Relaxed point defects in CBe2 (Fm-3m)

Each is one defect in a periodic cell, named by the atoms that it adds and removes. Nearby atoms may have rearranged, and its site needn't be the most stable one. Unless it was free, the lattice is the bulk crystal's, which may come from another functional.

One interstitial C atom (Be72C37, charge -3, atomic moments summing to 0.7 μB), loosely relaxed in r2SCAN:
109
Lattice="0 -4.3209 8.6419 8.6419 0 4.3209 -4.3209 8.6419 0" pbc="T T T"
C -0.009 0.014 0.013
Be 1.08 1.083 1.072
Be -1.078 3.236 1.082
Be -1.081 5.403 1.069
Be -3.241 7.562 1.071
C 2.162 0.015 2.155
C 0.006 2.155 2.158
C -2.159 4.32 2.158
C 2.146 4.303 2.164
C 0.017 6.488 2.16
Be 1.08 -1.079 3.221
Be -1.077 1.078 3.245
Be 1.081 1.08 3.236
Be 3.234 1.092 3.219
Be 5.398 1.078 3.239
Be -1.077 3.239 3.247
Be 1.078 3.24 3.236
Be 3.242 3.243 3.237
Be -3.24 5.404 3.234
Be -1.074 5.404 3.233
Be 1.083 5.405 3.24
Be 3.21 5.409 3.24
Be -1.084 7.57 3.226
Be 1.078 7.559 3.241
C 0.012 -0.016 4.303
C 4.322 -0.001 4.318
C 2.18 2.156 4.292
C 0.015 4.337 4.304
C 4.308 4.303 4.332
C -2.152 6.506 4.286
C 2.144 6.484 4.344
C 6.476 2.134 4.35
Be 1.078 -1.071 5.389
Be 3.247 -1.079 5.397
Be 5.41 -1.094 5.417
Be 1.111 1.089 5.394
Be 3.245 1.081 5.395
Be 5.407 1.07 5.41
Be 7.564 1.077 5.416
Be 1.114 3.231 5.396
Be 3.24 3.236 5.397
Be 5.398 3.236 5.403
Be -3.221 5.429 5.407
Be -1.078 5.432 5.399
Be 1.082 5.397 5.4
Be 3.246 5.401 5.401
Be 5.4 5.401 5.389
Be 3.243 7.561 5.4
Be -1.109 1.123 5.475
Be -1.112 3.205 5.488
C 0.001 -2.161 6.479
C 4.347 -2.139 6.479
C 2.181 -0.024 6.472
C 6.483 -0.017 6.482
C -2.159 2.159 6.478
C 0.252 2.162 6.46
C 4.306 2.152 6.476
C 2.178 4.338 6.473
C -2.141 4.577 6.478
C 4.318 6.485 6.478
Be 1.098 -3.211 7.548
Be -1.126 1.113 7.475
Be 1.104 1.094 7.542
Be -3.208 3.197 7.482
Be -1.107 3.241 7.487
Be 1.11 3.227 7.539
Be -1.084 5.448 7.548
Be -1.097 -1.11 7.551
Be 1.075 -1.071 7.561
Be 3.248 -1.071 7.56
Be 5.402 -1.086 7.563
Be 7.565 -1.085 7.564
Be 3.246 1.078 7.566
Be 5.404 1.075 7.566
Be 3.247 3.246 7.566
Be 5.405 3.238 7.567
Be 1.088 5.393 7.558
Be 3.238 5.406 7.551
C 6.483 2.152 8.489
C 6.481 -2.187 8.618
C 4.314 -0.014 8.636
C 2.162 2.16 8.639
C 0.009 4.333 8.642
C 4.314 4.333 8.628
C 2.164 -2.136 8.66
C 0.009 -0.014 8.65
C -2.16 2.167 8.788
Be 5.397 -3.252 9.718
Be 3.243 -3.236 9.715
Be 1.086 -1.086 9.727
Be 3.236 -1.074 9.72
Be 5.408 -1.129 9.731
Be 7.547 -1.112 9.731
Be 1.077 1.074 9.712
Be 3.213 1.092 9.739
Be -1.08 3.245 9.712
Be 1.077 3.241 9.712
Be 3.219 3.226 9.736
Be 3.249 5.391 9.717
Be 5.431 1.077 9.79
Be 5.448 3.205 9.803
C 4.297 -2.183 10.8
C 6.464 -0.258 10.801
C 4.072 2.158 10.818
C 2.142 4.344 10.806
Be 5.435 1.115 11.79
Be 7.567 -3.252 11.889
Be 5.402 -1.113 11.879
Be 3.213 3.23 11.884

C in place of one Be atom (Be71C37, charge +2), relaxed in r2SCAN:
108
Lattice="0 -4.3209 8.6419 8.6419 0 4.3209 -4.3209 8.6419 0" pbc="T T T"
C 0.12 0.121 0.117
C 1.075 1.074 1.078
Be -1.073 3.231 1.053
Be -1.081 5.402 1.076
Be -3.239 7.505 1.079
C 2.049 0.116 2.049
C 0.104 2.054 2.053
C -2.142 4.299 2.157
C 2.155 4.329 2.164
C -0.018 6.509 2.162
Be 1.053 -1.067 3.227
Be -1.072 1.053 3.229
Be 3.226 1.108 3.23
Be 5.402 1.087 3.239
Be 1.102 3.232 3.234
Be -3.243 5.402 3.233
Be -1.083 5.4 3.227
Be 1.08 5.403 3.24
Be 3.249 5.388 3.247
Be 1.077 7.577 3.241
Be 1.079 1.083 3.296
Be 3.251 3.246 3.254
Be -1.138 3.293 3.293
Be -1.026 7.51 3.295
C 0.001 0.001 4.321
C 4.293 0.001 4.301
C -2.147 2.16 4.3
C 2.155 2.156 4.326
C 6.477 2.157 4.32
C -0.003 4.308 4.3
C 4.322 4.319 4.321
C -2.158 6.501 4.294
C 2.174 6.507 4.319
Be 1.077 -1.077 5.401
Be 3.227 -1.078 5.403
Be 5.403 -1.077 5.403
Be -1.078 1.08 5.399
Be 1.073 1.078 5.426
Be 3.233 1.084 5.402
Be 5.373 1.084 5.394
Be 7.506 1.082 5.4
Be -1.075 3.235 5.412
Be 1.082 3.236 5.403
Be 3.237 3.243 5.404
Be 5.4 3.232 5.398
Be -3.244 5.409 5.373
Be -1.083 5.404 5.402
Be 1.084 5.396 5.408
Be 3.247 5.402 5.403
Be 5.403 5.377 5.392
Be 3.251 7.571 5.425
C 0.005 -2.159 6.477
C 4.301 -2.156 6.494
C 2.158 -0.017 6.504
C 6.474 -0.001 6.476
C 0.002 2.16 6.485
C 4.314 2.157 6.479
C -2.158 4.328 6.474
C 2.156 4.327 6.476
C 4.328 6.479 6.476
Be 1.084 -3.235 7.505
Be 3.295 -1.018 7.511
Be 5.399 1.083 7.548
Be -1.09 -1.068 7.55
Be 1.054 -1.089 7.572
Be 5.412 -1.083 7.569
Be 7.558 -1.093 7.573
Be -1.081 1.082 7.558
Be 1.079 1.082 7.573
Be 3.233 1.1 7.567
Be -1.063 3.232 7.557
Be 1.085 3.245 7.56
Be 3.237 3.248 7.555
Be 5.382 3.236 7.554
Be -3.212 3.253 7.568
Be -1.089 5.379 7.573
Be 1.082 5.401 7.567
Be 3.239 5.398 7.559
C 6.484 -2.16 8.643
C 0.001 0.004 8.647
C 4.3 -0.014 8.643
C -2.16 2.162 8.644
C 2.159 2.169 8.647
C 0.005 4.326 8.648
C 4.327 4.326 8.634
C 2.054 -2.266 8.748
Be 3.296 -3.235 9.724
Be 5.426 -3.233 9.725
Be 3.231 -1.086 9.748
Be 5.4 -1.08 9.724
Be 7.558 -1.078 9.721
Be 1.077 -1.028 9.723
Be 1.074 1.106 9.72
Be 3.23 1.084 9.721
Be 5.405 1.079 9.722
Be 1.082 3.249 9.72
Be 3.249 3.25 9.7
Be -1.09 3.256 9.696
Be 5.403 3.254 9.72
Be 3.253 5.406 9.721
C 4.322 -2.161 10.802
C 6.479 0.004 10.8
C 4.325 2.184 10.817
C 2.186 4.324 10.823
Be 3.181 3.18 11.812
Be 7.574 -3.212 11.892
Be 5.399 -1.076 11.879
Be 5.405 1.084 11.883

Be in place of one C atom (Be73C35, charge -2), relaxed in r2SCAN:
108
Lattice="0 -4.3209 8.6419 8.6419 0 4.3209 -4.3209 8.6419 0" pbc="T T T"
Be 1.081 1.083 1.076
Be -1.08 3.229 1.083
Be -1.074 5.392 1.069
Be -3.241 7.561 1.08
C 2.204 0.001 2.199
C 0.004 2.202 2.195
C -2.161 4.321 2.167
C 2.16 4.322 2.16
C 0.001 6.475 2.158
Be 1.087 -1.081 3.227
Be -1.081 1.089 3.228
Be 1.087 1.089 3.225
Be 3.252 1.074 3.244
Be 5.415 1.089 3.24
Be -1.069 3.247 3.243
Be 1.071 3.249 3.239
Be 3.238 3.248 3.238
Be -1.085 5.406 3.235
Be 1.077 5.399 3.248
Be 3.232 5.413 3.239
Be -1.069 7.573 3.246
Be 1.092 7.559 3.239
Be -3.249 5.396 3.251
C 0.004 0.013 4.306
C 4.337 0.004 4.332
C -2.161 2.161 4.32
C 2.168 2.168 4.325
C 6.444 2.204 4.322
C 0.001 4.321 4.322
C 4.309 4.336 4.324
C 2.121 6.446 4.322
C -2.153 6.483 4.321
Be 1.075 -1.075 5.389
Be 3.246 -1.084 5.405
Be 5.414 -1.08 5.408
Be -1.083 1.087 5.395
Be 1.082 1.084 5.391
Be 3.251 1.083 5.404
Be 5.417 1.086 5.408
Be 7.565 1.083 5.401
Be 1.081 3.242 5.401
Be 3.239 3.25 5.403
Be -1.083 3.252 5.392
Be 5.398 3.253 5.395
Be -3.238 5.403 5.412
Be -1.076 5.392 5.398
Be 1.073 5.402 5.389
Be 3.234 5.416 5.405
Be 5.402 5.413 5.408
Be 3.241 7.564 5.403
C 0.001 -2.122 6.439
C -2.127 4.319 6.442
C 4.321 -2.16 6.481
C 2.166 0.006 6.474
C 6.448 0.003 6.519
C 0.005 2.155 6.475
C 4.316 2.168 6.487
C 2.154 4.316 6.487
C 4.32 6.444 6.523
Be 7.559 -1.081 7.549
Be 1.08 -3.242 7.559
Be -1.081 -1.091 7.554
Be 1.087 -1.094 7.556
Be 3.248 -1.079 7.572
Be 5.397 -1.07 7.564
Be -1.078 1.069 7.566
Be 1.082 1.073 7.558
Be 3.24 1.08 7.56
Be 5.403 1.07 7.569
Be -3.244 3.24 7.561
Be -1.095 3.236 7.554
Be 1.07 3.239 7.558
Be 3.238 3.239 7.57
Be 5.404 3.236 7.567
Be -1.094 5.402 7.554
Be 1.074 5.406 7.556
Be 3.246 5.397 7.572
Be 0 -4.32 8.641
C 6.473 -2.161 8.641
C 2.2 -2.123 8.639
C 0.012 -0.013 8.637
C 4.32 0.002 8.64
C -2.123 2.119 8.64
C 2.153 2.154 8.636
C -0.016 4.318 8.629
C 4.317 4.309 8.655
Be 5.39 -3.25 9.716
Be 3.229 -3.237 9.722
Be 1.089 -1.091 9.722
Be 3.243 -1.077 9.714
Be 5.406 -1.083 9.726
Be 7.57 -1.074 9.71
Be 1.083 1.075 9.723
Be 3.25 1.073 9.723
Be 5.39 1.076 9.719
Be -1.094 3.234 9.722
Be 1.069 3.248 9.717
Be 3.234 3.234 9.736
Be 5.402 3.234 9.734
Be 3.234 5.404 9.734
C 4.32 -2.152 10.803
C 6.483 0.001 10.794
C 4.318 2.121 10.767
C 2.118 4.321 10.762
Be 7.561 -3.239 11.882
Be 5.395 -1.069 11.892
Be 5.402 1.093 11.878
Be 3.241 3.239 11.885

One C vacancy (Be144C71, charge +2), relaxed in r2SCAN:
215
Lattice="-8.6419 -6.4814 6.4814 -8.6419 -6.4814 -6.4814 8.6419 -6.4814 6.4814" pbc="T T T"
Be -7.496 -7.624 -5.337
C -6.502 -6.481 -4.344
Be -9.72 -7.559 -3.214
Be -7.565 -7.559 -3.213
Be -5.394 -7.571 -3.235
Be -5.394 -5.392 -3.234
C -10.802 -8.639 -2.165
C -6.483 -8.639 -2.165
C -8.643 -6.481 -2.156
C -4.325 -6.482 -2.165
Be -11.879 -9.722 -1.076
Be -9.719 -9.722 -1.079
Be -7.565 -9.722 -1.079
Be -5.405 -9.723 -1.076
Be -3.248 -9.717 -1.089
Be -9.724 -7.563 -1.073
Be -7.561 -7.563 -1.072
Be -5.402 -7.56 -1.079
Be -3.24 -7.561 -1.078
Be -5.402 -5.403 -1.079
Be -3.24 -5.402 -1.079
Be -3.248 -3.247 -1.09
C -10.797 -10.801 0
C -6.487 -10.801 0
C -2.141 -10.826 0.001
C -8.642 -8.639 0
C -4.317 -8.646 0.001
C 0 -8.637 0.001
C -6.482 -6.481 0
C -2.161 -6.482 0
C -4.317 -4.317 0
C 0 -4.325 -0.001
C -2.14 -2.137 -0.001
Be -14.012 -14.039 1.077
Be -14.012 -11.885 1.078
Be -11.867 -11.881 1.082
Be -9.718 -11.882 1.08
Be -7.566 -11.883 1.08
Be -5.418 -11.882 1.081
Be -3.273 -11.886 1.077
Be -1.147 -11.82 1.145
Be 1.145 -11.819 1.145
Be -11.879 -9.723 1.076
Be -9.719 -9.722 1.078
Be -7.565 -9.722 1.078
Be -5.405 -9.723 1.076
Be -3.248 -9.716 1.09
Be -1.078 -9.695 1.078
Be 1.077 -9.695 1.079
Be -9.723 -7.563 1.072
Be -7.561 -7.563 1.072
Be -5.402 -7.56 1.079
Be -3.24 -7.561 1.079
Be -1.082 -7.553 1.082
Be 1.081 -7.553 1.082
Be -5.402 -5.403 1.079
Be -3.24 -5.402 1.079
Be -1.081 -5.409 1.081
Be 1.081 -5.408 1.082
Be -1.077 -3.268 1.076
Be 1.077 -3.267 1.076
Be -3.248 -3.246 1.089
Be -1.147 -1.143 1.143
C -2.141 -12.963 2.137
C -0.001 -10.826 2.137
C 0 -2.136 2.135
C -10.797 -12.963 2.162
C -6.487 -12.963 2.162
C -12.963 -10.803 2.16
C -8.642 -10.795 2.168
C -4.321 -10.803 2.159
C -10.801 -8.639 2.164
C -6.482 -8.639 2.164
C -2.16 -8.646 2.158
C 2.159 -8.646 2.158
C -8.642 -6.482 2.156
C -4.325 -6.481 2.166
C 0 -6.481 2.158
C -2.159 -4.316 2.157
C 2.159 -4.316 2.158
Be -3.249 -14.052 3.246
Be -11.879 -14.039 3.24
Be -9.719 -14.042 3.241
Be -7.565 -14.042 3.241
Be -5.405 -14.039 3.24
Be -11.879 -11.887 3.24
Be -9.719 -11.884 3.241
Be -7.565 -11.884 3.241
Be -5.406 -11.887 3.24
Be -3.249 -11.873 3.247
Be -11.882 -9.723 3.239
Be -9.731 -9.728 3.234
Be -7.553 -9.728 3.235
Be -5.402 -9.723 3.239
Be -3.24 -9.721 3.242
Be -1.09 -9.716 3.247
Be 1.089 -9.716 3.247
Be 3.24 -9.721 3.242
Be -9.719 -7.559 3.213
Be -7.564 -7.558 3.214
Be -5.394 -7.571 3.235
Be -3.237 -7.557 3.242
Be -1.077 -7.56 3.24
Be 1.077 -7.56 3.241
Be 3.237 -7.557 3.242
Be -5.393 -5.391 3.235
Be -3.237 -5.405 3.242
Be -1.077 -5.402 3.24
Be 1.077 -5.402 3.24
Be 3.237 -5.405 3.242
Be -3.24 -3.242 3.242
Be -1.09 -3.246 3.246
Be 1.089 -3.246 3.246
Be 3.24 -3.242 3.242
Be -1.079 -11.885 3.268
Be 1.077 -11.885 3.268
C -10.801 -15.128 4.324
C -6.483 -15.128 4.324
C -8.642 -12.963 4.324
C -4.317 -12.963 4.316
C -10.801 -10.798 4.323
C -6.483 -10.798 4.323
C -2.16 -10.805 4.317
C 2.159 -10.805 4.317
C -8.641 -8.618 4.344
C -4.321 -8.641 4.322
C -0.001 -8.649 4.314
C 4.321 -8.641 4.321
C -6.502 -6.481 4.344
C -2.155 -6.481 4.32
C 2.155 -6.481 4.32
C -4.321 -4.321 4.322
C 0 -4.313 4.313
C 4.322 -4.322 4.322
Be -9.788 -7.625 5.336
Be -7.496 -7.624 5.337
Be -9.72 -16.177 5.405
Be -7.565 -16.176 5.405
Be -5.395 -16.198 5.393
Be -9.723 -14.036 5.4
Be -7.561 -14.035 5.4
Be -5.402 -14.042 5.403
Be -3.24 -14.041 5.402
Be -9.723 -11.891 5.4
Be -7.561 -11.89 5.4
Be -5.402 -11.883 5.403
Be -3.241 -11.884 5.402
Be -1.082 -11.88 5.409
Be 1.081 -11.881 5.41
Be -9.719 -9.749 5.403
Be -7.564 -9.749 5.404
Be -5.394 -9.728 5.392
Be -3.237 -9.721 5.405
Be -1.078 -9.722 5.403
Be 1.077 -9.722 5.403
Be 3.237 -9.721 5.405
Be -5.37 -7.558 5.404
Be -3.225 -7.562 5.4
Be -1.076 -7.561 5.401
Be 1.076 -7.562 5.401
Be 3.224 -7.563 5.4
Be 5.37 -7.559 5.404
Be -5.37 -5.404 5.405
Be -3.225 -5.399 5.4
Be -1.076 -5.401 5.401
Be 1.076 -5.401 5.401
Be 3.225 -5.4 5.4
Be 5.369 -5.405 5.404
C -6.502 -17.307 6.483
C -4.325 -15.127 6.482
C -6.481 -12.962 6.481
C -2.16 -12.963 6.481
C -4.325 -10.798 6.481
C 0 -10.805 6.482
C -6.502 -8.618 6.481
C -2.155 -8.643 6.482
C 2.155 -8.643 6.482
C -4.311 -6.481 6.482
C 0 -6.481 6.481
C 4.311 -6.482 6.481
Be -5.394 -16.197 7.571
Be -5.402 -14.042 7.56
Be -3.24 -14.041 7.561
Be -5.402 -11.883 7.56
Be -3.24 -11.884 7.56
Be -1.082 -11.881 7.554
Be 1.081 -11.88 7.554
Be -5.394 -9.727 7.571
Be -3.237 -9.721 7.558
Be -1.077 -9.722 7.561
Be 1.077 -9.722 7.561
Be 3.237 -9.721 7.557
Be -3.225 -7.563 7.563
Be -1.076 -7.562 7.562
Be 1.076 -7.562 7.562
Be 3.224 -7.563 7.563
Be 5.369 -7.558 7.558
C -4.317 -12.962 8.646
C -2.16 -10.805 8.646
C 2.159 -10.805 8.647
C -4.322 -8.641 8.641
C 4.321 -8.641 8.641
C 0 -8.649 8.65
Be -3.248 -14.052 9.716
Be -3.248 -11.873 9.716
Be -1.077 -11.885 9.695
Be 1.077 -11.885 9.696
Be -3.24 -9.721 9.721
Be -1.089 -9.716 9.717
Be 1.089 -9.716 9.717
Be 3.24 -9.721 9.721
C -2.14 -12.963 10.825
C 0 -10.826 10.827
Be -1.146 -11.82 11.819
Be 1.147 -11.819 11.819

One Be vacancy (Be143C72, charge -2), relaxed in r2SCAN:
215
Lattice="-8.6419 -6.4814 6.4814 -8.6419 -6.4814 -6.4814 8.6419 -6.4814 6.4814" pbc="T T T"
Be -7.561 -7.375 -5.4
C -8.644 -8.639 -4.315
C -6.425 -6.54 -4.263
Be -9.707 -7.549 -3.251
Be -7.537 -7.549 -3.253
Be -5.415 -5.425 -3.254
Be -9.718 -9.711 -3.242
Be -7.563 -9.713 -3.243
Be -5.392 -7.571 -3.23
C -8.643 -10.805 -2.155
C -10.801 -8.643 -2.159
C -8.642 -6.485 -2.162
C -6.477 -8.658 -2.145
C -4.308 -6.486 -2.145
Be -14.057 -11.86 -1.067
Be -11.897 -11.885 -1.076
Be -9.73 -11.881 -1.078
Be -3.224 -11.882 -1.075
Be -11.881 -9.72 -1.083
Be -9.726 -9.721 -1.081
Be -7.555 -9.723 -1.079
Be -5.396 -9.724 -1.078
Be -3.226 -9.725 -1.077
Be -9.718 -7.559 -1.091
Be -7.562 -7.558 -1.089
Be -5.397 -7.565 -1.077
Be -3.236 -7.562 -1.079
Be -5.405 -5.401 -1.089
Be -3.241 -5.408 -1.08
Be -3.242 -3.242 -1.079
C -8.644 -12.96 0.004
C -10.809 -10.804 0.001
C -6.476 -10.807 0.005
C -2.152 -10.799 -0.002
C -8.642 -8.646 0.002
C -4.316 -8.644 0.004
C -6.48 -6.484 0
C -2.157 -6.482 0.003
C -4.321 -4.324 0.001
C -2.171 -2.175 -0.002
Be -14.058 -14.032 1.105
Be -11.896 -14.04 1.079
Be -9.73 -14.042 1.083
Be -3.224 -14.039 1.083
Be -14.233 -11.884 1.08
Be -11.945 -11.884 1.081
Be -9.741 -11.884 1.081
Be -7.56 -11.883 1.081
Be -5.38 -11.883 1.081
Be -3.176 -11.883 1.081
Be -0.888 -11.882 1.081
Be 1.081 -9.91 1.08
Be -11.896 -9.727 1.082
Be -9.73 -9.725 1.078
Be -7.56 -9.724 1.081
Be -5.391 -9.724 1.084
Be -3.224 -9.726 1.08
Be -1.063 -9.735 1.105
Be -9.723 -7.563 1.08
Be -7.56 -7.561 1.082
Be -5.398 -7.563 1.083
Be -3.237 -7.563 1.088
Be -1.073 -7.572 1.08
Be 1.081 -7.617 1.081
Be -5.403 -5.402 1.081
Be -3.239 -5.402 1.081
Be -1.076 -5.402 1.082
Be 1.082 -5.402 1.081
Be -3.238 -3.24 1.075
Be -1.074 -3.232 1.083
Be 1.081 -3.187 1.082
Be -1.063 -1.068 1.059
C -8.642 -15.121 2.16
C -10.809 -12.964 2.161
C -6.476 -12.96 2.158
C -2.151 -12.966 2.165
C -12.968 -10.801 2.164
C -8.645 -10.807 2.158
C -4.311 -10.802 2.162
C -0.054 -10.745 2.219
C -10.805 -8.645 2.158
C -6.478 -8.646 2.161
C -2.17 -8.628 2.166
C 2.164 -8.647 2.164
C -8.641 -6.484 2.163
C -4.321 -6.48 2.161
C 0.001 -6.483 2.164
C -2.158 -4.322 2.159
C 2.161 -4.32 2.164
Be 1.082 -11.883 3.053
Be -11.881 -14.047 3.245
Be -9.726 -14.046 3.243
Be -7.555 -14.044 3.242
Be -5.396 -14.042 3.24
Be -3.225 -14.041 3.239
Be -11.895 -11.882 3.238
Be -9.73 -11.886 3.24
Be -7.56 -11.883 3.241
Be -5.39 -11.881 3.24
Be -3.224 -11.884 3.238
Be -1.063 -11.859 3.229
Be -11.895 -9.726 3.239
Be -9.724 -9.724 3.24
Be -7.566 -9.723 3.242
Be -5.395 -9.721 3.244
Be -3.239 -9.719 3.245
Be 1.059 -9.737 3.228
Be 3.229 -9.735 3.228
Be -9.724 -7.565 3.239
Be -3.242 -7.562 3.242
Be -1.082 -7.559 3.244
Be 1.084 -7.573 3.237
Be 3.24 -7.575 3.238
Be -3.242 -5.396 3.243
Be -1.081 -5.4 3.242
Be 1.082 -5.402 3.24
Be 3.244 -5.404 3.242
Be -3.237 -3.241 3.242
Be 3.244 -3.244 3.244
Be -9.718 -16.207 3.253
Be -7.562 -16.208 3.251
Be -1.085 -9.713 3.252
Be -7.559 -7.559 3.252
Be -5.403 -7.559 3.254
Be -5.405 -5.403 3.251
C -8.644 -17.281 4.324
C -10.8 -15.123 4.321
C -6.476 -15.109 4.306
C -8.642 -12.962 4.318
C -4.315 -12.96 4.32
C -10.805 -10.806 4.32
C -6.478 -10.804 4.318
C -2.17 -10.798 4.336
C 2.165 -10.799 4.318
C -8.645 -8.658 4.307
C -4.321 -8.643 4.321
C -0.001 -8.627 4.337
C 4.322 -8.642 4.322
C -6.479 -6.486 4.326
C -2.163 -6.479 4.324
C 2.164 -6.481 4.325
C -4.308 -4.318 4.307
C 4.326 -4.325 4.324
Be 1.083 -11.883 5.347
Be -9.707 -16.217 5.415
Be -7.537 -16.218 5.414
Be -5.392 -16.195 5.393
Be -9.718 -14.056 5.405
Be -7.562 -14.054 5.405
Be -5.397 -14.041 5.399
Be -3.236 -14.043 5.402
Be -9.722 -11.885 5.401
Be -7.561 -11.883 5.404
Be -5.398 -11.882 5.401
Be -3.237 -11.876 5.401
Be -1.074 -11.884 5.392
Be -9.724 -9.726 5.4
Be -7.559 -9.713 5.406
Be -5.403 -9.711 5.405
Be -3.242 -9.723 5.402
Be -1.081 -9.72 5.405
Be 1.084 -9.727 5.392
Be 3.24 -9.726 5.39
Be -9.729 -7.572 5.393
Be -5.415 -7.55 5.415
Be -3.253 -7.56 5.405
Be -1.082 -7.561 5.403
Be 1.077 -7.562 5.402
Be 3.247 -7.564 5.4
Be 5.402 -7.566 5.399
Be -7.585 -7.549 5.416
Be 1.082 -5.402 5.403
Be 3.251 -5.404 5.404
Be -7.561 -18.365 5.59
C -6.424 -17.227 6.424
C -8.697 -6.539 6.425
C -8.642 -15.126 6.478
C -4.308 -15.11 6.477
C -6.48 -12.965 6.48
C -2.157 -12.961 6.482
C -8.64 -10.802 6.48
C -4.322 -10.803 6.485
C 0.002 -10.801 6.481
C -6.478 -8.64 6.479
C -2.163 -8.641 6.485
C 2.164 -8.639 6.483
C -4.328 -6.486 6.479
C 4.33 -6.482 6.482
Be -5.415 -16.218 7.539
Be -5.405 -14.054 7.563
Be -3.241 -14.045 7.556
Be -5.403 -11.884 7.563
Be -3.239 -11.884 7.562
Be -1.076 -11.883 7.563
Be 1.082 -11.883 7.562
Be -5.405 -9.714 7.562
Be -3.242 -9.722 7.569
Be -1.081 -9.722 7.564
Be 1.082 -9.724 7.562
Be 3.244 -9.722 7.561
Be 1.082 -7.562 7.562
Be 3.252 -7.561 7.56
C -4.321 -12.964 8.641
C -2.158 -10.805 8.643
C 2.162 -10.801 8.644
C -4.309 -8.657 8.647
C 4.326 -8.64 8.64
Be -3.242 -14.044 9.722
Be -3.237 -11.89 9.724
Be -1.075 -11.882 9.732
Be -3.237 -9.723 9.723
Be 3.245 -9.72 9.72
Be 1.081 -11.883 9.777
C -2.171 -12.968 10.789
Be -1.064 -11.906 11.897
